Relaxed structures from a DFT study of these cases:
- an N dangling bond (backed by two Si) with added H near the interface of Si3N4 on Si(001)
- an N dangling bond (backed by two Si) near the interface of Si3N4 on Si(001)

They can include metastable forms and reference structures, such as a clean host or a free molecule. Learned potentials proposed many of the starting structures, and made any amorphous part.

A periodic cell (H17N72Si163, charge -1), relaxed in r2SCAN:
252
Lattice="11.5491 0 0 0 11.5491 0 0.5542 0.4135 28.1478" pbc="T T T"
N 6.856 3.489 0.044
Si 6.59 8.907 0.046
N 11.407 4.992 0.074
H 0.071 5.975 0.201
N 6.6 10.596 0.161
N 4.037 3.906 0.468
N 4.175 0.202 0.58
Si 9.732 0.431 0.807
Si 9.94 4.513 0.974
Si 9.75 8.434 0.984
Si 2.473 3.444 1.135
Si 5.634 3.772 1.221
Si 2.565 11.505 1.237
Si 2.822 7.716 1.324
Si 5.661 11.383 1.417
Si 5.217 7.818 1.549
Si 9.978 2.346 2.225
Si 2.126 5.657 2.336
Si 9.782 6.356 2.372
Si 5.883 5.792 2.508
Si 9.637 10.184 2.488
Si 5.993 1.895 2.584
Si 2.169 9.629 2.578
Si 2.271 1.796 2.703
Si 5.716 9.658 2.941
Si 8.038 2.162 3.726
Si 0.19 6.052 3.701
Si 0.209 2.146 3.794
Si 7.876 6.047 3.765
Si 0.104 9.887 3.77
Si 3.963 5.773 3.886
Si 7.826 9.847 3.955
Si 4.145 1.933 4.057
Si 3.838 9.738 4.225
Si 0.186 4.112 5.111
Si 7.927 4.083 5.115
Si 0.166 7.93 5.138
Si 0.166 0.228 5.199
Si 7.891 0.274 5.225
Si 7.851 7.887 5.238
Si 4.042 3.934 5.301
Si 3.944 7.705 5.32
Si 3.999 0.129 5.497
Si 9.826 4.075 6.512
Si 9.806 7.876 6.549
Si 9.806 0.196 6.6
Si 2.061 4.048 6.567
Si 6.015 4.05 6.558
Si 2.015 7.864 6.614
Si 5.926 7.856 6.596
Si 2.01 0.222 6.696
Si 6.008 0.204 6.683
Si 9.805 2.173 7.913
Si 9.807 5.969 7.929
Si 9.799 9.789 7.948
Si 2.034 2.177 7.993
Si 5.968 2.17 7.977
Si 2.046 5.955 7.96
Si 5.958 5.955 7.956
Si 2.058 9.788 7.976
Si 5.966 9.777 7.973
Si 4.004 2.192 9.302
Si 7.901 2.184 9.309
Si 11.676 2.186 9.348
Si 3.999 5.996 9.285
Si 7.88 5.983 9.3
Si 11.7 5.966 9.333
Si 4.011 9.809 9.304
Si 7.879 9.773 9.338
Si 11.706 9.779 9.352
Si 4.005 0.221 10.597
Si 7.881 0.224 10.598
Si 11.702 0.215 10.625
Si 3.99 4.118 10.683
Si 7.867 4.107 10.701
Si 11.698 4.101 10.739
Si 4.003 7.889 10.699
Si 7.868 7.852 10.731
Si 11.715 7.853 10.742
Si 5.941 0.267 11.919
Si 9.785 0.183 11.966
Si 2.087 0.253 11.957
Si 5.912 4.148 12.041
Si 2.094 4.131 12.089
Si 9.773 4.128 12.082
Si 9.788 7.831 12.106
Si 2.102 7.879 12.12
Si 5.916 7.877 12.087
Si 9.785 2.128 13.265
Si 2.122 2.16 13.345
Si 5.853 2.184 13.293
Si 9.786 9.816 13.341
Si 2.052 9.906 13.329
Si 5.978 9.911 13.271
Si 2.127 5.98 13.596
Si 5.882 5.983 13.562
Si 9.794 5.968 13.594
Si 7.818 2.11 14.51
Si 4.041 10.046 14.545
Si 11.705 2.117 14.595
Si 7.868 9.816 14.681
Si 11.676 9.855 14.713
Si 4.002 2.253 14.777
Si 7.811 5.968 14.937
Si 11.75 5.978 14.986
Si 4.02 5.974 15.098
Si 7.786 0.259 15.904
Si 11.598 0.271 16.008
Si 7.819 3.846 16.047
Si 4.087 8.251 15.954
Si 3.982 0.313 16.06
Si 11.765 3.86 16.144
Si 7.792 7.997 16.208
Si 11.811 8.038 16.221
Si 3.997 3.876 16.563
Si 9.616 0.886 17.201
Si 9.758 3.32 17.227
Si 1.987 11.783 17.337
Si 9.784 8.338 17.416
Si 2.319 8.701 17.375
Si 5.964 11.771 17.365
Si 5.854 8.592 17.455
H 9.776 9.889 17.535
Si 6.152 3.288 17.644
Si 1.896 3.313 17.794
N 5.994 10.205 18.144
N 2.051 10.252 18.156
N 1.829 1.649 18.421
N 6.242 1.609 18.419
N 2.633 7.403 18.485
H 11.635 6.468 18.59
N 5.544 7.462 18.725
N 9.731 4.093 18.818
N 6.612 4.381 18.962
H 6.33 6.87 18.976
N 1.337 4.366 19.102
H 6.278 10.172 19.121
Si 9.863 11.2 19.207
Si 1.099 7.258 19.337
N 3.959 5.125 19.436
Si 4.08 6.866 19.389
N 11.486 11.375 19.356
Si 8.19 4.09 19.682
Si 11.258 4.087 19.731
Si 10.074 8.476 19.737
N 11.768 8.699 19.738
Si 1.297 10.151 19.834
Si 0.925 1.159 19.89
Si 6.407 1.705 20.195
Si 5.313 4.308 20.193
N 9.233 9.971 20.219
Si 2.408 5.019 20.312
N 11.634 2.531 20.439
N 2.559 9.19 20.511
N 7.827 2.61 20.556
N 5.09 2.7 20.695
N 1.671 6.534 20.754
H 3.391 9.743 20.762
N 1.694 11.557 20.941
N 9.303 7.614 21.035
H 6.238 8.72 20.977
N 8.414 4.975 21.146
N 4.173 7.108 21.185
N 10.986 4.859 21.274
N 6.084 0.588 21.494
Si 2.658 7.83 21.457
H 6.504 5.734 21.64
Si 8.477 9.141 21.614
N 6.765 9.318 21.611
N 5.762 5.047 21.694
Si 9.652 6.02 21.738
N 3.013 4.446 21.828
Si 11.191 3.205 21.947
Si 8.309 3.478 21.993
Si 4.926 1.755 22.162
Si 4.277 5.7 22.224
N 4.121 10.492 22.203
Si 5.756 10.593 22.302
Si 2.788 11.482 22.314
N 3.227 1.623 22.384
N 9.732 2.579 22.395
H 11.588 8.794 22.576
Si 2.521 3.106 22.814
H 11.071 11.436 22.843
N 0.825 2.93 23.121
N 11.34 7.936 23.055
N 2.44 8.098 23.073
N 9.013 9.453 23.268
N 9.375 6.318 23.473
N 8.018 3.745 23.716
N 5.471 1.966 23.842
N 10.898 11.457 23.845
N 8.247 0.884 23.931
Si 9.108 2.348 23.943
N 4.24 5.931 23.932
Si 1.17 7.434 23.918
Si 9.869 8.004 23.871
N 2.105 10.857 23.867
N 6.22 10.741 24.044
N 1.396 5.786 24.066
Si 9.24 11.013 24.215
H 4.465 7.891 24.272
Si 2.748 9.281 24.256
N 3.075 3.513 24.371
H 0.602 5.271 24.425
Si 6.619 0.819 24.488
Si 8.421 5.25 24.499
Si 2.841 5.191 24.744
Si 12.018 2.719 24.783
N 4.337 8.776 24.753
Si 0.807 11.508 24.803
N 7.079 6.245 24.897
Si 5.519 5.601 25.02
N 10.319 2.48 25.065
Si 4.466 2.752 25.053
N 1.459 8.431 25.312
Si 5.608 9.733 25.287
N 1.29 1.47 25.544
N 10.145 8.337 25.592
N 5.241 4.096 25.784
N 11.985 4.072 25.845
N 8.848 10.78 25.902
N 9.128 4.806 26.04
N 6.603 0.984 26.232
Si 10.363 3.681 26.246
N 11.896 10.688 26.182
N 3.931 1.7 26.317
N 7.027 8.783 26.318
Si 11.723 9.001 26.268
Si 8.865 9.167 26.385
N 2.831 5.32 26.489
Si 6.804 7.023 26.458
N 4.808 10.547 26.537
N 5.23 6.469 26.584
Si 2.309 1.692 26.934
H 4.04 10.023 26.934
Si 5.052 0.609 27.003
Si 1.429 4.551 27.129
Si 4.456 5.024 27.065
Si 8.029 11.896 27.054
H 10.389 3.227 27.638
Si 8.595 5.022 27.695
N 7.819 6.529 27.711
Si 12.02 11.04 27.848
N 9.058 1.31 27.909
N 2.057 3.162 27.931
H 3 8.317 28.042
N 2.052 11.865 28.004
H 7.737 2.931 28.13
H 8.42 7.258 28.086
N 8.873 8.946 28.096
N 11.647 9.207 28.055

A periodic cell (H17N72Si163, charge -1), relaxed in r2SCAN:
252
Lattice="11.5491 0 0 0 11.5491 0 0.5542 0.4135 28.1478" pbc="T T T"
N 6.867 3.507 0.04
Si 6.586 8.929 0.047
N 11.41 5.013 0.084
H 0.095 5.986 0.244
N 6.596 10.617 0.152
N 4.047 3.937 0.469
N 4.179 0.22 0.584
Si 9.736 0.447 0.81
Si 9.935 4.535 0.972
Si 9.738 8.453 0.982
Si 2.486 3.462 1.14
Si 5.646 3.787 1.219
Si 2.568 11.519 1.242
Si 2.821 7.722 1.323
Si 5.665 11.399 1.422
Si 5.217 7.824 1.543
Si 9.976 2.359 2.224
Si 2.126 5.662 2.339
Si 9.776 6.371 2.371
Si 5.888 5.8 2.509
Si 9.634 10.195 2.487
Si 5.997 1.907 2.583
Si 2.169 9.634 2.574
Si 2.274 1.807 2.703
Si 5.717 9.663 2.936
Si 8.039 2.159 3.728
Si 0.185 6.049 3.699
Si 0.207 2.143 3.79
Si 7.876 6.045 3.769
Si 0.102 9.879 3.765
Si 3.965 5.769 3.885
Si 7.825 9.842 3.955
Si 4.147 1.927 4.058
Si 3.839 9.729 4.221
Si 0.179 4.105 5.108
Si 7.924 4.077 5.117
Si 0.162 7.922 5.137
Si 0.161 0.218 5.192
Si 7.888 0.266 5.226
Si 7.849 7.881 5.241
Si 4.041 3.926 5.301
Si 3.942 7.696 5.318
Si 3.997 0.118 5.493
Si 9.822 4.058 6.513
Si 9.803 0.178 6.598
Si 2.054 4.03 6.56
Si 6.012 4.032 6.56
Si 2.011 7.845 6.61
Si 5.924 7.838 6.596
Si 9.804 7.859 6.551
Si 2.003 0.198 6.686
Si 6.004 0.184 6.683
Si 9.798 2.151 7.912
Si 9.803 5.948 7.931
Si 9.795 9.77 7.949
Si 5.961 2.146 7.976
Si 2.02 2.151 7.978
Si 2.038 5.932 7.954
Si 5.955 5.934 7.956
Si 2.052 9.765 7.972
Si 5.96 9.755 7.973
Si 3.985 2.152 9.283
Si 7.893 2.152 9.311
Si 11.67 2.153 9.345
Si 11.697 5.935 9.335
Si 3.99 5.96 9.276
Si 7.876 5.952 9.304
Si 7.873 9.744 9.337
Si 4.003 9.775 9.3
Si 11.702 9.748 9.352
Si 3.989 0.187 10.588
Si 7.873 0.189 10.602
Si 11.695 0.181 10.625
Si 3.968 4.069 10.66
Si 7.858 4.071 10.704
Si 11.695 4.064 10.737
Si 3.991 7.847 10.691
Si 7.863 7.822 10.732
Si 11.707 7.82 10.745
Si 5.922 0.228 11.908
Si 2.079 0.209 11.959
Si 5.88 4.084 12.014
Si 9.779 11.681 11.97
Si 2.091 4.088 12.089
Si 9.773 4.08 12.079
Si 2.095 7.838 12.119
Si 5.902 7.827 12.075
Si 9.78 7.792 12.113
Si 5.948 9.867 13.247
Si 2.129 2.115 13.348
Si 5.856 2.135 13.296
Si 9.79 2.076 13.263
Si 2.034 9.859 13.333
Si 9.776 9.77 13.362
Si 5.841 5.909 13.522
Si 2.108 5.938 13.597
Si 9.779 5.917 13.588
Si 7.827 2.021 14.51
Si 4.024 10.019 14.543
Si 11.713 2.049 14.59
Si 7.819 9.736 14.652
Si 11.677 9.791 14.742
Si 4.012 2.213 14.788
Si 7.761 5.818 14.873
Si 11.736 5.936 14.993
Si 4.003 5.963 15.096
Si 7.824 11.722 15.9
Si 4.037 8.254 15.986
Si 11.636 11.766 16.024
Si 4.007 0.272 16.084
Si 7.853 3.733 16.066
Si 11.739 3.801 16.12
Si 7.672 7.834 16.069
Si 11.771 7.98 16.272
Si 4.006 3.87 16.544
H 9.407 9.67 17.117
Si 9.656 0.675 17.259
Si 9.791 3.159 17.273
Si 9.612 8.184 17.266
Si 2.021 0.268 17.383
Si 5.854 8.544 17.434
Si 2.281 8.746 17.432
Si 6.008 11.718 17.366
Si 6.157 3.244 17.644
Si 1.894 3.361 17.742
N 6.067 10.144 18.148
N 2.038 10.301 18.255
N 6.237 1.569 18.44
N 1.885 1.717 18.437
N 2.693 7.514 18.592
N 5.603 7.405 18.719
N 9.778 4.019 18.84
H 6.303 6.667 18.76
H 11.561 6.971 18.89
H 6.803 10.097 18.862
N 6.637 4.357 18.951
N 1.34 4.486 19.003
N 11.093 9.421 19.132
Si 10.064 10.896 19.172
N 3.993 5.157 19.45
Si 4.121 6.898 19.41
Si 1.235 7.444 19.574
Si 9.718 8.513 19.571
N 11.411 11.738 19.623
Si 8.219 4.058 19.668
Si 11.309 4.163 19.74
Si 1.02 10.308 19.781
Si 1.044 1.31 19.966
N 8.863 10.019 20.146
Si 6.419 1.694 20.202
Si 5.352 4.346 20.197
Si 2.439 4.987 20.284
N 11.888 2.73 20.549
N 7.841 2.592 20.573
N 1.506 8.852 20.586
N 5.138 2.74 20.726
N 1.706 6.427 20.832
N 1.845 11.577 20.876
N 9.279 7.664 21.025
H 6.181 8.689 21.046
H 4.026 10.229 20.971
N 8.409 4.982 21.116
N 4.118 7.252 21.177
N 10.97 4.949 21.276
N 6.035 0.581 21.519
Si 2.533 7.84 21.509
H 6.527 5.828 21.616
Si 8.417 9.187 21.612
N 5.757 5.174 21.66
Si 9.622 6.064 21.71
N 6.691 9.231 21.744
N 3.07 4.43 21.818
Si 11.244 3.328 21.989
Si 8.344 3.495 21.976
N 4.078 10.376 21.981
Si 4.956 1.825 22.186
Si 4.264 5.786 22.204
Si 5.775 10.58 22.311
Si 2.77 11.498 22.294
N 3.268 1.612 22.443
N 9.79 2.631 22.382
H 11.599 8.693 22.423
Si 2.549 3.127 22.835
H 11.085 11.491 22.826
N 11.332 7.953 23.065
N 2.435 8.113 23.124
N 0.854 2.991 23.17
N 9.003 9.503 23.258
N 9.336 6.362 23.447
N 8.04 3.764 23.698
Si 9.85 8.042 23.847
N 10.935 11.481 23.833
N 8.258 0.904 23.906
N 5.51 2.044 23.852
Si 9.136 2.37 23.92
N 4.234 5.971 23.925
Si 1.14 7.442 23.936
N 2.171 10.857 23.869
N 6.102 10.816 24.032
N 1.391 5.799 24.083
Si 9.268 11.043 24.203
H 4.463 7.918 24.264
Si 2.709 9.256 24.338
N 3.102 3.545 24.387
H 0.607 5.271 24.444
Si 6.628 0.871 24.48
Si 8.416 5.277 24.481
N 4.333 8.809 24.733
Si 12.027 2.737 24.809
Si 2.846 5.218 24.751
Si 0.844 11.528 24.794
N 7.074 6.269 24.893
Si 5.512 5.641 25.015
N 10.325 2.489 25.069
Si 4.49 2.797 25.072
N 1.44 8.427 25.346
Si 5.592 9.76 25.302
N 1.319 1.486 25.541
N 10.133 8.366 25.575
N 5.253 4.143 25.798
N 11.982 4.083 25.872
N 8.852 10.809 25.886
N 9.128 4.831 26.023
N 6.611 0.996 26.223
Si 10.352 3.698 26.246
N 11.917 10.706 26.168
N 3.953 1.727 26.32
N 7.018 8.818 26.297
Si 11.697 9.025 26.275
Si 6.802 7.053 26.447
Si 8.855 9.195 26.371
N 2.832 5.352 26.496
N 4.795 10.569 26.548
N 5.22 6.519 26.576
Si 2.329 1.715 26.939
Si 5.062 0.63 27.01
H 4.062 10.035 26.996
Si 1.434 4.573 27.143
Si 4.459 5.069 27.073
Si 8.036 11.915 27.051
H 10.35 3.242 27.636
Si 8.597 5.047 27.681
N 7.818 6.553 27.695
Si 12.025 11.067 27.841
N 9.063 1.323 27.909
N 2.073 3.182 27.932
H 2.996 8.32 28.04
N 11.628 9.236 28.048
N 2.062 11.883 28
H 7.756 2.952 28.133
H 8.412 7.28 28.085
N 8.866 8.969 28.081

A periodic cell (H17N72Si163, charge +1), relaxed in r2SCAN:
252
Lattice="11.5491 0 0 0 11.5491 0 0.5542 0.4135 28.1478" pbc="T T T"
N 6.835 3.476 0.044
N 11.383 4.984 0.064
Si 6.571 8.902 0.064
H 0.077 5.954 0.231
N 6.585 10.589 0.154
N 4.027 3.936 0.469
N 4.169 0.179 0.575
Si 9.728 0.428 0.804
Si 9.925 4.503 0.979
Si 9.734 8.424 0.987
Si 2.468 3.451 1.14
Si 5.623 3.774 1.228
Si 2.559 11.5 1.244
Si 2.808 7.716 1.331
Si 5.655 11.381 1.424
Si 5.202 7.808 1.557
Si 9.973 2.34 2.228
Si 2.116 5.657 2.343
Si 9.774 6.349 2.371
Si 5.882 5.787 2.516
Si 9.635 10.18 2.483
Si 5.984 1.895 2.588
Si 2.163 9.628 2.585
Si 2.269 1.796 2.701
Si 5.716 9.654 2.943
Si 8.033 2.159 3.725
Si 0.183 6.049 3.705
Si 0.208 2.143 3.794
Si 7.873 6.045 3.77
Si 0.1 9.885 3.774
Si 3.958 5.769 3.889
Si 7.827 9.846 3.956
Si 4.14 1.929 4.062
Si 3.837 9.734 4.229
Si 0.187 4.108 5.113
Si 7.929 4.08 5.115
Si 0.164 7.928 5.141
Si 0.167 0.228 5.201
Si 7.892 0.273 5.225
Si 7.854 7.886 5.24
Si 4.043 3.93 5.304
Si 3.945 7.7 5.322
Si 4 0.125 5.5
Si 9.829 4.071 6.513
Si 9.808 0.197 6.601
Si 2.063 4.045 6.57
Si 6.019 4.048 6.557
Si 2.017 7.861 6.615
Si 5.93 7.853 6.596
Si 9.809 7.873 6.552
Si 2.012 0.219 6.698
Si 6.011 0.203 6.683
Si 9.811 2.171 7.915
Si 9.813 5.965 7.929
Si 9.805 9.788 7.947
Si 2.042 2.175 7.996
Si 5.976 2.169 7.977
Si 2.052 5.952 7.962
Si 5.967 5.95 7.956
Si 2.064 9.786 7.976
Si 5.972 9.775 7.97
Si 4.016 2.192 9.303
Si 7.908 2.184 9.311
Si 4.009 5.992 9.284
Si 7.889 5.976 9.302
Si 11.707 5.962 9.334
Si 4.02 9.808 9.3
Si 7.885 9.771 9.335
Si 11.683 2.185 9.35
Si 11.712 9.778 9.35
Si 4.021 0.218 10.593
Si 7.89 0.221 10.595
Si 11.712 0.212 10.624
Si 4.007 4.117 10.687
Si 7.881 4.103 10.709
Si 11.711 4.099 10.743
Si 7.877 7.849 10.724
Si 4.019 7.888 10.694
Si 11.723 7.852 10.738
Si 2.103 0.253 11.948
Si 5.955 0.263 11.92
Si 9.792 0.181 11.963
Si 2.11 4.128 12.089
Si 5.928 4.149 12.051
Si 9.79 4.121 12.092
Si 9.793 7.83 12.099
Si 2.115 7.878 12.105
Si 5.932 7.875 12.085
Si 9.8 2.116 13.274
Si 2.142 2.154 13.344
Si 5.874 2.179 13.294
Si 9.788 9.813 13.335
Si 2.075 9.903 13.312
Si 6 9.905 13.272
Si 2.151 5.986 13.585
Si 5.906 5.991 13.571
Si 9.804 5.975 13.59
Si 7.834 2.111 14.52
Si 4.059 10.034 14.533
Si 11.728 2.099 14.598
Si 7.884 9.825 14.697
Si 11.693 9.86 14.681
Si 4.023 2.249 14.775
Si 7.837 5.972 14.955
Si 11.77 5.984 14.961
Si 4.037 5.984 15.096
Si 7.806 0.266 15.926
Si 11.635 0.239 16.015
Si 4.027 0.295 16.045
Si 4.122 8.263 15.972
Si 7.826 3.845 16.061
Si 11.763 3.869 16.114
Si 7.812 8.011 16.236
Si 11.848 8.057 16.19
Si 4.014 3.886 16.543
Si 9.649 0.889 17.206
Si 9.775 3.326 17.228
Si 2.047 11.774 17.318
Si 9.836 8.325 17.413
Si 2.345 8.714 17.384
Si 5.978 11.776 17.384
Si 5.877 8.6 17.495
Si 1.901 3.319 17.72
Si 6.146 3.307 17.655
H 9.885 9.898 17.666
H 11.719 6.312 18.205
N 6.002 10.216 18.199
N 2.153 10.249 18.251
N 6.196 1.627 18.443
N 1.834 1.657 18.367
N 2.668 7.477 18.556
N 9.755 4.092 18.827
N 5.577 7.464 18.778
H 6.303 6.756 18.867
N 6.637 4.401 18.976
H 6.587 10.185 19.034
N 1.354 4.319 19.072
Si 1.104 6.983 19.118
Si 9.91 11.093 19.137
N 3.979 5.147 19.441
Si 4.088 6.888 19.409
N 11.52 11.371 19.447
Si 8.209 4.069 19.685
Si 11.266 4.071 19.744
N 11.79 8.393 19.658
Si 0.979 1.227 19.846
Si 10.049 8.349 19.756
Si 1.344 10.369 19.805
Si 6.409 1.734 20.198
Si 5.36 4.401 20.221
N 9.311 9.895 20.221
Si 2.44 4.934 20.286
N 11.669 2.527 20.453
N 7.877 2.559 20.527
N 1.547 6.368 20.637
N 1.173 8.947 20.702
N 5.179 2.806 20.779
N 1.924 11.652 20.818
H 6.298 8.796 20.859
H 4.079 10.291 20.901
N 3.925 7.261 21.131
N 9.259 7.556 21.064
N 8.394 4.923 21.17
N 10.958 4.816 21.295
Si 2.289 7.746 21.396
N 6.045 0.617 21.507
N 5.7 5.305 21.641
Si 8.505 9.118 21.626
N 6.792 9.35 21.559
H 6.523 5.887 21.691
N 3.029 4.463 21.834
Si 9.624 5.97 21.778
N 4.103 10.399 21.916
Si 11.202 3.18 21.968
Si 8.347 3.41 21.986
Si 4.987 1.854 22.213
Si 4.196 5.851 22.216
Si 5.806 10.603 22.269
Si 2.817 11.53 22.29
N 3.296 1.634 22.433
N 9.759 2.505 22.396
H 11.536 8.74 22.572
Si 2.545 3.126 22.842
H 11.06 11.41 22.823
N 2.338 8.082 23.018
N 0.851 2.904 23.122
N 11.279 7.884 23.056
N 8.989 9.422 23.283
N 9.346 6.273 23.498
N 8.033 3.691 23.7
N 2.165 10.843 23.8
N 10.925 11.407 23.831
N 8.246 0.836 23.921
N 5.515 2.024 23.874
Si 9.12 2.299 23.949
N 4.197 5.982 23.933
Si 1.102 7.403 23.927
Si 9.826 7.959 23.901
N 6.093 10.777 23.995
N 1.367 5.763 24.067
Si 2.683 9.22 24.242
Si 9.26 10.982 24.229
H 4.421 7.853 24.262
N 3.09 3.535 24.388
Si 6.618 0.826 24.493
H 0.592 5.241 24.465
Si 8.392 5.197 24.513
N 4.307 8.792 24.636
Si 12.027 2.698 24.79
Si 2.823 5.207 24.765
Si 0.846 11.497 24.78
N 7.063 6.222 24.888
Si 5.487 5.63 25.017
N 10.331 2.435 25.068
Si 4.478 2.777 25.089
N 1.434 8.414 25.295
Si 5.564 9.719 25.269
N 1.331 1.453 25.516
N 10.13 8.322 25.6
N 11.977 4.05 25.844
N 5.223 4.137 25.798
N 8.855 10.763 25.904
N 9.105 4.747 26.04
N 6.599 0.944 26.223
N 11.94 10.674 26.157
N 3.946 1.697 26.318
Si 10.355 3.639 26.256
N 7.007 8.783 26.284
Si 11.704 8.997 26.273
Si 6.794 7.024 26.446
Si 8.845 9.15 26.395
N 2.806 5.348 26.498
N 4.765 10.531 26.51
N 5.2 6.516 26.563
Si 2.322 1.688 26.938
H 4.024 10 26.949
Si 5.047 0.584 27.007
Si 1.414 4.545 27.136
Si 4.436 5.069 27.079
Si 8.029 11.88 27.061
H 10.405 3.2 27.649
Si 8.58 4.999 27.696
N 7.816 6.514 27.68
Si 12.02 11.044 27.835
N 9.056 1.304 27.898
N 2.065 3.16 27.919
H 2.988 8.322 28.048
N 11.619 9.214 28.039
N 2.054 11.861 27.998
H 7.72 2.919 28.144
H 8.389 7.239 28.102
N 8.848 8.932 28.098
